Relaxed point defects in Al4CON2 (I-42m)

Each is one defect in a periodic cell, named by the atoms that it adds and removes. Nearby atoms may have rearranged, and its site needn't be the most stable one. Unless it was free, the lattice is the bulk crystal's, which may come from another functional.

One interstitial Al atom (Al41C10N20O10, charge +3), loosely relaxed in r2SCAN:
81
Lattice="-8.7817 4.3908 0 -4.3908 -8.7817 0 4.3908 0 8.9591" pbc="T T T"
C -8.784 -4.374 0.021
C -4.383 -4.41 0.034
O -6.58 -2.205 0.019
C -4.404 -0.018 0.002
O -6.573 2.209 0.01
O -11.028 -2.136 0.115
Al -5.726 -5.452 1.117
Al -3.306 -5.475 1.108
Al -3.36 -3.054 1.109
Al -9.829 -5.491 1.154
Al -12.097 -3.565 1.175
Al -7.721 -3.297 1.162
Al -1.083 -1.079 1.151
Al -9.607 -1.043 1.188
Al -5.507 -1.03 1.158
Al -3.347 1.04 1.158
Al -7.678 1.114 1.152
N -4.347 -6.533 2.177
N -2.259 -4.43 2.183
N -0.017 -2.202 2.243
N -2.186 0.002 2.241
N -4.373 2.187 2.248
N -10.955 -4.443 2.281
N -6.62 -4.358 2.272
N -8.746 -2.194 2.3
N -4.431 -2.144 2.269
N -6.601 0.022 2.261
Al -1.118 -3.259 3.348
Al -5.509 1.131 3.349
Al -7.684 -5.51 3.365
Al -9.901 -3.282 3.358
Al -5.534 -3.24 3.368
Al -7.63 -1.1 3.387
Al -3.277 -1.092 3.366
Al -1.129 1.106 3.35
Al -7.667 3.236 3.37
Al -3.317 -5.484 3.569
C -6.56 -6.569 4.465
C -2.201 -6.611 4.503
O -8.785 -4.386 4.49
O -4.41 -4.366 4.528
O -0.025 -4.389 4.475
C -6.582 -2.18 4.523
C -2.212 -2.215 4.471
O -4.379 0.012 4.487
O -0.004 -0.001 4.465
C -6.578 2.195 4.489
Al -3.291 -7.672 5.642
Al -1.154 -5.502 5.615
Al -7.664 -3.278 5.619
Al 1.115 -3.237 5.604
Al -5.489 -1.101 5.622
Al -1.132 -1.132 5.617
Al -3.252 1.133 5.613
Al -5.515 3.268 5.628
Al -5.543 -5.512 5.659
Al -3.273 -3.239 5.661
N -4.408 -6.586 6.725
N -0.04 -6.593 6.696
N -6.599 -4.376 6.741
N -2.197 -4.388 6.745
N -4.392 -2.171 6.746
N -0.012 -2.213 6.731
N -6.575 0.041 6.7
N -2.186 0 6.701
N 2.188 0 6.715
N -4.376 2.2 6.705
Al 1.011 -5.399 7.58
Al -1.096 -7.72 7.806
Al -3.362 -5.459 7.799
Al -5.435 -3.336 7.789
Al -1.11 -3.285 7.816
Al -3.296 -1.053 7.805
Al 1.054 -1.046 7.783
Al -5.442 1.096 7.799
Al -1.082 1.065 7.817
Al -3.314 3.3 7.81
O -2.231 -6.589 8.949
O 2.185 -2.177 8.946
C -4.342 0.048 8.944
C 4.36 -0.034 8.938

One interstitial Al atom (Al41C10N20O10, charge +2, atomic moments summing to 0.2 μB), loosely relaxed in r2SCAN:
81
Lattice="-8.7817 4.3908 0 -4.3908 -8.7817 0 4.3908 0 8.9591" pbc="T T T"
C -8.786 -4.375 0.022
C -4.386 -4.406 0.028
O -6.577 -2.208 0.01
C -4.405 -0.015 0.002
O -6.576 2.208 0.013
O -11.022 -2.144 0.122
Al -3.305 -5.475 1.096
Al -5.713 -5.447 1.122
Al -3.363 -3.067 1.117
Al -9.827 -5.485 1.159
Al -12.112 -3.573 1.194
Al -7.721 -3.301 1.161
Al -1.078 -1.071 1.161
Al -9.596 -1.023 1.211
Al -5.503 -1.033 1.158
Al -3.351 1.041 1.162
Al -7.685 1.108 1.162
N -4.344 -6.538 2.178
N -2.258 -4.43 2.185
N -0.016 -2.197 2.246
N -2.194 0.004 2.244
N -10.947 -4.443 2.287
N -6.623 -4.361 2.273
N -8.74 -2.202 2.302
N -4.431 -2.143 2.27
N -6.595 0.019 2.261
N -4.377 2.187 2.252
Al -1.113 -3.27 3.335
Al -5.511 1.13 3.349
Al -1.12 1.103 3.338
Al -7.683 -5.511 3.36
Al -9.897 -3.279 3.356
Al -5.531 -3.246 3.358
Al -7.632 -1.099 3.38
Al -3.279 -1.094 3.362
Al -7.67 3.243 3.365
Al -3.32 -5.479 3.558
C -6.556 -6.573 4.464
C -2.199 -6.602 4.504
O -8.785 -4.39 4.491
O -4.413 -4.366 4.527
O -0.021 -4.391 4.475
C -6.579 -2.182 4.521
C -2.209 -2.22 4.468
O -4.378 0.013 4.487
O -0.003 0.001 4.471
C -6.586 2.193 4.493
Al -3.29 -7.669 5.645
Al -1.146 -5.493 5.628
Al -7.663 -3.282 5.625
Al 1.107 -3.244 5.618
Al -5.487 -1.102 5.629
Al -1.134 -1.127 5.618
Al -3.255 1.133 5.617
Al -5.517 3.269 5.633
Al -5.538 -5.512 5.663
Al -3.278 -3.241 5.664
N -4.408 -6.589 6.727
N -0.043 -6.608 6.689
N -6.595 -4.379 6.74
N -2.21 -4.389 6.741
N -4.392 -2.174 6.744
N -0.012 -2.195 6.727
N -6.563 0.045 6.695
N -2.189 0.002 6.7
N 2.185 0 6.715
N -4.376 2.203 6.704
Al 0.981 -5.371 7.554
Al -1.092 -7.724 7.801
Al -3.366 -5.455 7.798
Al -5.441 -3.33 7.795
Al -1.097 -3.297 7.796
Al -3.302 -1.053 7.799
Al 1.052 -1.043 7.785
Al -5.439 1.092 7.796
Al -1.082 1.063 7.814
Al -3.315 3.305 7.806
O 2.184 -2.176 8.95
C -4.339 0.049 8.941
C 4.359 -0.036 8.934
O -2.23 -6.587 8.952

O in place of one Al atom (Al39C10N20O11, charge +1, atomic moments summing to 1.3 μB), loosely relaxed in r2SCAN:
80
Lattice="-8.7817 4.3908 0 -4.3908 -8.7817 0 4.3908 0 8.9591" pbc="T T T"
C -4.413 -8.762 0.02
O -2.189 -2.188 0.002
C -8.748 0.034 0.005
O -3.752 -8.099 0.875
Al -9.775 -5.499 1.145
Al -5.521 -5.401 1.128
Al -7.731 -3.282 1.136
Al -9.885 -1.088 1.071
Al -5.466 -1.072 1.137
Al -7.685 1.074 1.146
Al -3.292 1.055 1.134
Al -3.355 -3.351 1.16
Al -1.17 -1.187 1.203
N -2.2 -4.401 2.227
N -6.62 -4.343 2.241
N -8.796 -2.168 2.228
N -4.399 -2.195 2.242
N -6.568 0.014 2.244
N -2.187 -0.032 2.234
N -8.774 2.201 2.231
N -4.32 2.159 2.236
N -4.647 -6.417 2.441
N -10.754 -4.65 2.481
Al -7.644 -5.501 3.334
Al -3.26 -5.492 3.349
Al -5.524 -3.261 3.348
Al -1.126 -3.295 3.326
Al -7.653 -1.118 3.324
Al -3.287 -1.141 3.346
Al -5.48 1.124 3.328
Al -9.863 -3.25 3.356
Al 1.08 -1.147 3.379
Al -1.173 1.062 3.385
C -6.588 -6.57 4.504
C -2.185 -6.578 4.472
O -8.742 -4.382 4.516
O -4.39 -4.358 4.509
C -6.585 -2.177 4.489
C -2.174 -2.196 4.461
O -8.772 0.014 4.469
O -4.374 0.008 4.48
O 0 -0.013 4.487
C -6.548 2.196 4.488
Al -3.271 -7.647 5.604
Al -5.493 -5.489 5.623
Al -1.108 -5.496 5.614
Al -7.644 -3.259 5.631
Al 1.122 -3.263 5.621
Al -3.254 -3.248 5.622
Al -5.506 -1.112 5.635
Al -1.131 -1.135 5.634
Al -3.267 1.114 5.63
Al -5.481 3.297 5.617
N -4.382 -6.582 6.714
N -6.576 -4.374 6.742
N -2.184 -4.387 6.709
N -8.771 -2.191 6.729
N -4.354 -2.18 6.7
N 0.006 -2.191 6.712
N -6.576 0.041 6.695
N -2.181 0.01 6.713
N 2.204 0 6.721
N -4.388 2.219 6.737
Al -1.154 -7.614 7.735
Al -3.333 -5.43 7.793
Al -5.462 -3.25 7.832
Al -1.072 -3.313 7.812
Al -7.656 -1.068 7.831
Al -3.314 -1.056 7.814
Al 1.066 -1.077 7.81
Al -5.453 1.062 7.815
Al -1.051 1.063 7.803
Al -3.221 3.252 7.758
O -6.426 -2.026 8.749
O -2.171 -6.596 8.939
C -0.008 -4.398 8.945
C -4.39 -4.376 8.951
O -2.19 -2.183 8.952
C 0.011 0 8.957
O -2.185 2.235 8.957

O in place of one Al atom (Al39C10N20O11, charge +3), loosely relaxed in r2SCAN:
80
Lattice="-8.7817 4.3908 0 -4.3908 -8.7817 0 4.3908 0 8.9591" pbc="T T T"
C -8.792 0.015 0.004
C -8.869 -4.398 0.073
C -12.997 -4.144 0.065
O -6.592 2.205 0.054
O -3.648 -8.106 1.04
Al -5.477 -5.41 1.109
Al -9.918 -1.125 1.08
Al -5.471 -1.095 1.125
Al -7.705 1.035 1.141
Al -3.272 1.047 1.096
Al -3.379 -3.372 1.156
Al -7.736 -3.314 1.154
Al -9.796 -5.58 1.263
Al -1.288 -1.294 1.262
N -6.582 -4.359 2.233
N -2.235 -4.427 2.213
N -8.844 -2.235 2.246
N -4.382 -2.19 2.233
N -0.056 -2.233 2.197
N -6.582 -0.002 2.243
N -2.152 -0.019 2.209
N -4.24 2.112 2.235
N -4.581 -6.504 2.329
N -6.321 3.702 2.927
Al -3.284 -5.551 3.315
Al -7.612 -5.5 3.333
Al -1.187 -3.354 3.321
Al -5.508 -3.261 3.339
Al -7.673 -1.156 3.308
Al -3.292 -1.137 3.346
Al -5.414 1.077 3.262
Al -9.873 -3.349 3.425
Al 0.784 -1.129 3.394
Al -1.181 1.133 3.367
C -6.392 2.48 4.227
O -8.755 0.046 4.429
C -6.587 -6.558 4.526
C -2.196 -6.605 4.472
O -4.387 -4.381 4.485
C -6.568 -2.172 4.473
C -2.169 -2.19 4.454
O -4.37 0.03 4.469
O -0.062 0.027 4.517
O -8.679 -4.355 4.553
Al -7.662 1.217 5.496
Al -3.282 -7.631 5.636
Al -5.481 -5.482 5.631
Al -1.132 -5.483 5.601
Al -3.276 -3.258 5.605
Al -7.61 -3.234 5.629
Al -5.491 -1.108 5.606
Al -3.267 1.129 5.639
Al -1.182 -1.104 5.652
Al -5.401 3.38 5.651
N 0.032 -2.154 6.645
N -6.556 0.146 6.574
N -4.394 -6.574 6.739
N -2.213 -4.378 6.712
N -8.753 -2.167 6.705
N -4.371 -2.188 6.697
N -2.212 0.02 6.74
N -6.589 -4.361 6.76
N 2.24 0.021 6.752
N -4.378 2.25 6.761
Al -1.173 -7.516 7.717
Al -3.378 -5.403 7.826
Al -1.075 -3.292 7.775
Al -5.473 -3.245 7.85
Al -3.337 -1.07 7.824
Al 1.069 -1.071 7.79
Al -7.645 -1.003 7.76
Al -5.447 1.073 7.793
Al -1.047 1.051 7.817
Al -3.142 3.211 7.769
O -6.466 -2.002 8.712
O -2.179 -6.579 8.938
C 0 -4.371 8.895
O -2.207 -2.193 8.945
O 2.222 -2.165 8.918
C 0.015 -0.023 8.952

O in place of one Al atom (Al39C10N20O11, charge -1, atomic moments summing to 1.4 μB), loosely relaxed in r2SCAN:
80
Lattice="-8.7817 4.3908 0 -4.3908 -8.7817 0 4.3908 0 8.9591" pbc="T T T"
O -2.182 -2.18 0.013
Al -7.727 -3.291 1.14
Al -9.889 -1.098 1.081
Al -5.454 -1.07 1.141
Al -7.686 1.07 1.148
Al -3.298 1.066 1.142
O -4.06 -8.454 1.16
Al -9.794 -5.446 1.163
Al -5.465 -5.408 1.172
Al -3.33 -3.328 1.155
Al -1.105 -1.124 1.236
N -2.184 -4.385 2.22
N -6.629 -4.335 2.246
N -8.783 -2.159 2.221
N -4.391 -2.19 2.249
N -6.563 0.006 2.241
N -2.2 -0.007 2.246
N -8.759 2.177 2.244
N -4.333 2.167 2.234
N -4.562 -6.399 2.376
N -10.782 -4.554 2.376
Al -7.656 -5.497 3.344
Al -3.266 -5.535 3.291
Al -9.916 -3.256 3.292
Al -1.114 -3.288 3.329
Al -7.657 -1.117 3.325
Al -3.273 -1.12 3.349
Al -5.495 1.14 3.333
Al -1.122 1.168 3.326
Al -7.608 3.274 3.319
Al -5.521 -3.265 3.351
C -2.175 -6.569 4.471
O -8.752 -4.38 4.529
O -4.393 -4.351 4.519
C -6.587 -2.174 4.49
C -2.174 -2.192 4.465
O -8.773 0.006 4.479
O -4.379 0.004 4.49
O 0.015 0.01 4.467
C -6.575 2.173 4.502
C -2.222 2.202 4.516
Al -3.259 -7.649 5.588
Al -5.501 -5.498 5.611
Al -1.112 -5.5 5.611
Al -7.656 -3.259 5.625
Al -3.261 -3.254 5.612
Al -5.513 -1.111 5.639
Al -1.106 -1.109 5.601
Al -7.649 1.123 5.632
Al -3.273 1.124 5.636
Al -5.498 3.276 5.603
N -4.372 -6.583 6.705
N 0.007 -6.573 6.729
N -6.574 -4.372 6.729
N -2.177 -4.376 6.703
N -4.359 -2.178 6.702
N 0.005 -2.182 6.71
N -6.582 0.024 6.723
N -2.176 0.007 6.714
N 2.212 0.006 6.717
N -4.393 2.215 6.742
Al -1.132 -7.625 7.766
Al 1.109 -5.469 7.85
Al -3.312 -5.436 7.792
Al -5.465 -3.267 7.836
Al -1.069 -3.303 7.808
Al -3.309 -1.057 7.809
Al 1.079 -1.072 7.807
Al -5.456 1.073 7.824
Al -1.043 1.071 7.801
Al -3.224 3.261 7.77
O -6.452 -2.058 8.772
O -2.183 -6.585 8.944
C -4.366 -4.378 8.935
C -0.004 -4.366 8.946
O -2.171 2.206 8.947
C -4.415 4.363 8.896
O -2.186 -2.175 8.951
C -4.362 0.024 8.958
C 0.017 -0.001 8.954

O in place of one Al atom (Al39C10N20O11, charge -3), loosely relaxed in r2SCAN:
80
Lattice="-8.7817 4.3908 0 -4.3908 -8.7817 0 4.3908 0 8.9591" pbc="T T T"
O -2.236 -2.241 0.004
C -0.03 -0.051 0.159
Al -9.74 -5.446 1.137
Al -7.749 -3.272 1.122
Al -3.346 -3.342 1.147
Al -9.885 -1.08 1.071
Al -5.448 -1.085 1.135
Al -7.684 1.049 1.139
Al -3.31 1.024 1.128
Al -5.497 -5.364 1.154
Al -1.111 -1.153 1.256
O 0.151 0.141 1.642
N -2.186 -4.384 2.213
N -6.682 -4.309 2.234
N -8.764 -2.115 2.21
N -6.542 -0.005 2.238
N -4.319 2.141 2.204
N -4.419 -2.225 2.255
N -2.309 -0.055 2.252
N -8.764 2.059 2.255
N -4.581 -6.239 2.378
N -10.609 -4.529 2.357
Al -1.039 1.129 3.137
Al -7.634 3.394 3.102
Al -7.663 -5.516 3.327
Al -3.262 -5.52 3.29
Al -1.114 -3.309 3.336
Al -9.867 -3.24 3.294
Al -7.639 -1.108 3.33
Al -5.503 1.173 3.319
Al -5.54 -3.302 3.356
Al -3.309 -1.136 3.359
O 0.028 0.027 4.433
C -6.605 2.246 4.438
C -2.187 2.163 4.449
C -2.159 -6.562 4.465
C -6.592 -2.185 4.504
C -2.184 -2.204 4.464
O -8.764 -0.005 4.494
O -4.402 0.004 4.505
O -8.725 -4.372 4.551
O -4.4 -4.339 4.559
Al -1.094 -1.081 5.55
Al -3.234 -7.662 5.581
Al -5.522 -5.526 5.602
Al -1.093 -5.524 5.63
Al -3.265 -3.259 5.617
Al -5.519 -1.1 5.638
Al -7.635 1.164 5.594
Al -3.266 1.163 5.621
Al -5.498 3.295 5.595
Al -7.653 -3.275 5.655
N -4.365 -6.596 6.695
N -6.581 -4.398 6.746
N -2.166 -4.378 6.69
N -4.364 -2.175 6.694
N 0.009 -2.157 6.676
N -6.586 0.048 6.706
N -2.178 0.015 6.686
N 2.245 0.02 6.745
N 0.009 -6.592 6.757
N -4.382 2.25 6.752
Al -3.292 -5.452 7.776
Al 1.101 -5.459 7.845
Al -5.475 -3.274 7.827
Al -1.064 -3.28 7.773
Al 1.1 -1.076 7.806
Al -3.307 -1.049 7.78
Al -5.452 1.1 7.824
Al -1.053 1.071 7.79
Al -1.043 -7.687 7.919
Al -3.28 3.334 7.915
O -6.435 -2.031 8.752
C -4.34 -4.369 8.892
C -0.026 -4.347 8.916
O -2.19 -2.166 8.927
C -4.354 0.02 8.928
C -0.001 -0.022 8.926
O -2.207 -6.572 8.951
O -2.138 2.186 8.956

O in place of one Al atom (Al39C10N20O11, charge +2, atomic moments summing to 0.6 μB), loosely relaxed in r2SCAN:
80
Lattice="-8.7817 4.3908 0 -4.3908 -8.7817 0 4.3908 0 8.9591" pbc="T T T"
C -8.789 0.022 0.005
O -6.591 2.215 0.043
C -4.348 -8.756 0.066
C -8.86 -4.398 0.061
O -3.668 -8.252 1.012
Al -5.502 -5.381 1.104
Al -7.751 -3.297 1.147
Al -3.359 -3.348 1.144
Al -9.925 -1.11 1.075
Al -5.469 -1.088 1.123
Al -3.255 1.035 1.101
Al -7.711 1.05 1.144
Al -9.795 -5.577 1.25
Al -1.194 -1.197 1.166
N -2.235 -4.419 2.222
N -6.605 -4.338 2.229
N -8.849 -2.219 2.245
N -4.391 -2.193 2.232
N -0.064 -2.231 2.204
N -6.576 0.007 2.243
N -2.165 -0.042 2.223
N -4.237 2.112 2.223
N -4.649 -6.412 2.418
N -6.299 3.718 2.917
Al -7.609 -5.502 3.327
Al -3.278 -5.504 3.349
Al -5.512 -3.259 3.34
Al -1.179 -3.325 3.312
Al -7.674 -1.143 3.31
Al -3.275 -1.148 3.329
Al -5.402 1.081 3.266
Al -9.869 -3.339 3.428
Al 0.81 -1.119 3.36
Al -1.204 1.099 3.37
C -6.382 2.473 4.231
O -8.755 0.053 4.435
C -6.586 -6.56 4.52
C -2.197 -6.594 4.47
O -4.388 -4.363 4.507
C -6.569 -2.162 4.472
C -2.178 -2.197 4.465
O -4.366 0.02 4.466
O -0.055 0.017 4.501
O -8.676 -4.35 4.552
Al -7.658 1.223 5.494
Al -3.272 -7.632 5.637
Al -5.489 -5.481 5.633
Al -1.124 -5.495 5.615
Al -7.602 -3.232 5.637
Al -3.273 -3.249 5.624
Al -5.491 -1.101 5.61
Al -1.175 -1.11 5.647
Al -3.266 1.129 5.636
Al -5.396 3.377 5.649
N 0.034 -2.158 6.644
N -6.563 0.148 6.576
N -4.392 -6.578 6.735
N -6.57 -4.37 6.749
N -2.208 -4.383 6.72
N -8.754 -2.165 6.711
N -4.371 -2.181 6.705
N -2.206 0.018 6.731
N 2.241 0.019 6.741
N -4.376 2.24 6.745
Al -1.103 -7.588 7.76
Al -3.364 -5.422 7.832
Al -1.069 -3.293 7.779
Al -5.484 -3.248 7.848
Al -3.339 -1.059 7.823
Al 1.077 -1.071 7.792
Al -7.649 -1.012 7.771
Al -5.452 1.079 7.797
Al -1.055 1.059 7.817
Al -3.19 3.253 7.778
O -6.463 -2.002 8.714
O -2.156 -6.586 8.935
C 0.001 -4.37 8.905
O -2.207 -2.186 8.941
O 2.2 -2.182 8.93
C 0.016 -0.017 8.948

O in place of one Al atom (Al39C10N20O11, charge -2, atomic moments summing to 0.8 μB), loosely relaxed in r2SCAN:
80
Lattice="-8.7817 4.3908 0 -4.3908 -8.7817 0 4.3908 0 8.9591" pbc="T T T"
O -2.24 -2.236 0.004
C -8.752 0.029 0.001
O -4.001 -8.389 1.122
Al -7.733 -3.29 1.142
Al -3.334 -3.331 1.143
Al -9.89 -1.092 1.081
Al -5.452 -1.068 1.141
Al -7.689 1.089 1.143
Al -3.279 1.052 1.137
Al -9.792 -5.445 1.163
Al -5.472 -5.418 1.178
Al -1.053 -1.078 1.222
N -2.186 -4.382 2.222
N -6.642 -4.33 2.249
N -8.783 -2.151 2.222
N -4.393 -2.194 2.249
N -6.562 0.009 2.236
N -4.323 2.154 2.226
N -2.198 -0.01 2.26
N -8.753 2.175 2.258
N -4.58 -6.368 2.403
N -10.741 -4.566 2.396
Al -7.659 -5.505 3.345
Al -3.272 -5.532 3.291
Al -9.914 -3.258 3.295
Al -5.522 -3.27 3.35
Al -1.113 -3.277 3.323
Al -7.655 -1.11 3.324
Al -3.267 -1.122 3.345
Al -5.492 1.142 3.33
Al -1.115 1.17 3.319
Al -7.597 3.285 3.306
C -2.175 -6.563 4.47
O -8.745 -4.379 4.54
O -4.393 -4.341 4.53
C -6.587 -2.172 4.489
C -2.176 -2.194 4.47
O -8.774 0.008 4.477
O -4.379 -0.005 4.491
O 0.016 0.01 4.472
C -6.578 2.166 4.5
C -2.225 2.197 4.521
Al -3.255 -7.651 5.587
Al -5.503 -5.502 5.614
Al -1.111 -5.498 5.611
Al -7.653 -3.258 5.633
Al -3.263 -3.252 5.617
Al -5.516 -1.108 5.642
Al -1.103 -1.108 5.602
Al -7.648 1.122 5.635
Al -3.277 1.125 5.639
Al -5.501 3.27 5.602
N -4.368 -6.585 6.706
N 0.006 -6.562 6.719
N -6.562 -4.373 6.725
N -2.18 -4.375 6.703
N -4.359 -2.175 6.707
N 0.002 -2.184 6.711
N -6.586 0.021 6.727
N -2.176 0.007 6.716
N 2.204 0.002 6.702
N -4.397 2.204 6.732
Al -1.089 -7.671 7.768
Al -3.301 -5.446 7.798
Al -5.468 -3.271 7.838
Al -1.07 -3.306 7.809
Al -3.312 -1.052 7.812
Al 1.094 -1.081 7.817
Al -5.467 1.087 7.837
Al -1.047 1.078 7.806
Al -3.272 3.301 7.776
Al 1.1 -5.472 7.853
O -6.442 -2.047 8.765
O -2.177 -6.594 8.936
C -4.361 -4.379 8.931
C -0.021 -4.377 8.949
C 4.288 -0.106 8.88
C 0.017 -0.003 8.95
O -2.17 2.216 8.941
O -2.188 -2.173 8.952

N in place of one Al atom (Al39C10N21O10, charge +2), loosely relaxed in r2SCAN:
80
Lattice="-8.7817 4.3908 0 -4.3908 -8.7817 0 4.3908 0 8.9591" pbc="T T T"
O -6.596 -6.585 0.008
O -2.151 -2.144 0.003
C -4.412 0.011 0.004
O -6.6 2.211 0.005
C -4.191 -8.567 0.278
Al -9.869 -1.114 1.049
Al -5.447 -5.507 1.062
Al -9.915 -5.441 1.065
Al -7.69 -3.336 1.124
Al -5.479 -1.075 1.143
Al -7.709 1.05 1.145
Al -3.381 1.108 1.143
Al -3.328 -3.346 1.154
Al -1.163 -1.135 1.214
N -3.64 -8.021 1.407
N -4.279 -6.925 2.094
N -11.328 -4.27 2.083
N -6.53 -4.448 2.202
N -2.197 -4.441 2.214
N -8.788 -2.221 2.208
N -4.389 -2.201 2.223
N -0.022 -2.197 2.219
N -2.227 0.013 2.22
N -4.461 2.265 2.224
N -6.594 0.006 2.253
Al -3.205 -5.569 3.322
Al -7.67 -5.492 3.303
Al -5.497 -3.293 3.313
Al -1.14 -3.316 3.329
Al -9.928 -3.216 3.307
Al -7.66 -1.145 3.323
Al -3.307 -1.132 3.342
Al -5.539 1.152 3.332
Al 1.003 -1.141 3.386
Al -1.171 1.032 3.39
C -6.578 -6.563 4.443
O -8.804 -4.376 4.422
O -4.368 -4.444 4.422
C -2.182 -2.195 4.45
C -2.192 -6.619 4.505
C -6.572 -2.217 4.456
O -8.776 -0.007 4.469
O -4.396 0.043 4.463
O -0.026 -0.006 4.509
C -6.588 2.275 4.467
Al -5.506 -5.506 5.611
Al -1.105 -5.521 5.636
Al -7.651 -3.267 5.605
Al -3.251 -3.275 5.6
Al 1.122 -3.238 5.609
Al -5.504 -1.121 5.599
Al -3.27 1.159 5.626
Al -5.499 3.325 5.632
Al -3.255 -7.664 5.674
Al -1.153 -1.14 5.65
N -4.4 -6.585 6.718
N -6.593 -4.38 6.724
N -2.188 -4.399 6.714
N -8.755 -2.212 6.734
N -4.36 -2.196 6.67
N 0.005 -2.185 6.73
N -2.208 0.019 6.703
N -6.559 0.05 6.664
N 2.26 0.023 6.815
N -4.371 2.29 6.768
Al -3.348 -5.439 7.799
Al -5.465 -3.253 7.801
Al -1.066 -3.326 7.819
Al -7.627 -1.07 7.795
Al -3.321 -1.072 7.797
Al 1.062 -1.06 7.833
Al -5.44 1.08 7.794
Al -1.082 1.064 7.801
Al -1.064 -7.608 7.874
Al -3.23 3.336 7.859
O -6.443 -2.057 8.754
C -4.415 -4.371 8.95
C 0.035 -4.415 8.938
C -4.369 0.021 8.943
O -2.19 -2.207 8.956

N in place of one Al atom (Al39C10N21O10, charge -2, atomic moments summing to 1.2 μB), loosely relaxed in r2SCAN:
80
Lattice="-8.7817 4.3908 0 -4.3908 -8.7817 0 4.3908 0 8.9591" pbc="T T T"
C -4.391 -4.397 0.006
O -6.574 -2.197 0.005
O -2.176 -2.188 0.024
C -8.729 0.033 0.014
C -4.389 -0.015 0.001
N -4.198 -7.497 0.232
Al -7.714 -3.332 1.149
Al -9.854 -1.097 1.091
Al -3.311 1.066 1.138
Al -5.401 -5.545 1.159
Al -9.839 -5.427 1.171
Al -3.328 -3.348 1.156
Al -5.459 -1.084 1.151
Al -1.081 -1.091 1.208
Al -7.676 1.091 1.154
N -6.607 -4.386 2.234
N -2.175 -4.398 2.23
N -8.774 -2.183 2.227
N -6.566 0.001 2.25
N -4.359 2.163 2.234
N -10.868 -4.522 2.334
N -4.383 -2.204 2.251
N -2.194 -0.003 2.257
N -8.763 2.192 2.253
N -4.561 -6.442 2.475
Al -7.66 -5.516 3.339
Al -3.267 -5.55 3.311
Al -9.956 -3.278 3.27
Al -5.515 -3.301 3.336
Al -1.111 -3.282 3.328
Al -7.653 -1.136 3.328
Al -5.499 1.133 3.347
Al -7.608 3.278 3.335
Al -3.269 -1.13 3.354
Al -1.143 1.154 3.383
C -2.176 -6.58 4.476
O -8.764 -4.4 4.517
O -4.389 -4.354 4.534
C -6.573 -2.2 4.475
C -2.171 -2.201 4.474
O -8.772 -0.001 4.471
O -4.385 -0.012 4.501
O -0.004 -0.004 4.51
C -6.584 2.161 4.519
C -2.259 2.194 4.545
Al -3.272 -7.647 5.592
Al -5.518 -5.502 5.618
Al -1.111 -5.506 5.596
Al -7.666 -3.272 5.603
Al -3.255 -3.266 5.619
Al -1.107 -1.128 5.624
Al -5.506 3.27 5.624
Al -5.524 -1.137 5.65
Al -7.645 1.095 5.656
Al -3.293 1.113 5.666
N -4.389 -6.585 6.707
N -6.577 -4.367 6.73
N -2.179 -4.393 6.71
N -8.788 -2.191 6.655
N -4.344 -2.187 6.704
N 0.004 -2.204 6.729
N -6.594 -0.017 6.744
N -2.18 -0.007 6.727
N 2.179 0.005 6.707
N -4.407 2.201 6.77
Al -1.119 -7.632 7.748
Al -3.322 -5.454 7.806
Al -5.446 -3.279 7.835
Al -1.059 -3.338 7.827
Al -3.305 -1.07 7.826
Al 1.08 -1.077 7.817
Al -5.47 1.044 7.838
Al -1.058 1.073 7.813
Al -3.268 3.308 7.795
Al 1.069 -5.588 7.907
O -6.336 -2.023 8.755
O -2.258 -6.6 8.917
C -4.373 -4.391 8.943
C 4.366 -0.01 8.939
O -2.174 2.205 8.943

N in place of one Al atom (Al39C10N21O10, charge -4), loosely relaxed in r2SCAN:
80
Lattice="-8.7817 4.3908 0 -4.3908 -8.7817 0 4.3908 0 8.9591" pbc="T T T"
C -4.376 -4.416 0.019
O -6.579 -2.213 0.009
O -2.179 -2.2 0.012
C -8.703 0.047 0.026
N -4.315 -7.19 0.122
Al -5.196 -5.83 1.072
Al -3.318 -3.354 1.139
Al -9.824 -1.09 1.093
Al -7.66 1.121 1.149
Al -3.335 1.061 1.109
Al -9.846 -5.419 1.168
Al -7.699 -3.369 1.163
Al -5.468 -1.102 1.151
Al -1.029 -0.986 1.16
N -2.159 -4.391 2.232
N -8.758 -2.182 2.231
N -4.372 -2.21 2.247
N -4.375 2.15 2.228
N -8.757 2.223 2.241
N -6.62 -4.406 2.251
N -6.563 0.003 2.253
N -2.201 0.019 2.26
N -10.842 -4.519 2.361
N -4.574 -6.406 2.657
Al -7.666 -5.524 3.323
Al -3.243 -5.523 3.349
Al -9.938 -3.271 3.285
Al -5.514 -3.333 3.31
Al -1.093 -3.261 3.309
Al -7.639 -1.14 3.332
Al -3.261 -1.125 3.341
Al -7.6 3.287 3.337
Al -5.5 1.135 3.356
Al -1.18 1.159 3.432
C -2.168 -6.576 4.479
O -8.771 -4.4 4.514
C -6.537 -2.2 4.456
C -2.16 -2.197 4.467
O -8.766 0.01 4.455
O -4.381 -0.022 4.491
O -0.015 -0.01 4.52
C -6.592 2.156 4.525
O -4.38 -4.332 4.558
C -2.318 2.19 4.574
Al -3.284 -7.637 5.584
Al -5.541 -5.498 5.605
Al -1.101 -5.505 5.583
Al -7.657 -3.268 5.571
Al -3.242 -3.263 5.619
Al -1.102 -1.134 5.635
Al -5.512 3.276 5.636
Al -5.526 -1.135 5.665
Al -7.626 1.07 5.679
Al -3.332 1.119 5.701
N -8.788 -2.201 6.546
N -4.418 -6.58 6.687
N -2.18 -4.4 6.708
N -6.559 -4.342 6.714
N -4.318 -2.185 6.696
N -0.001 -2.225 6.733
N -6.569 -0.027 6.74
N -2.187 -0.012 6.727
N 2.134 0.001 6.67
N -4.422 2.216 6.801
Al -1.112 -7.651 7.733
Al -3.335 -5.47 7.806
Al -1.042 -3.378 7.841
Al -5.421 -3.279 7.825
Al -3.303 -1.073 7.837
Al 1.085 -1.08 7.816
Al -5.48 1.028 7.845
Al -1.073 1.079 7.814
Al -3.324 3.419 7.821
Al 0.963 -5.843 8.052
O -6.237 -2.024 8.76
C -0.028 -8.668 8.927
O -2.407 -6.643 8.866
C -4.376 -4.393 8.939
C -0.027 -0.041 8.951
O -2.155 2.211 8.953
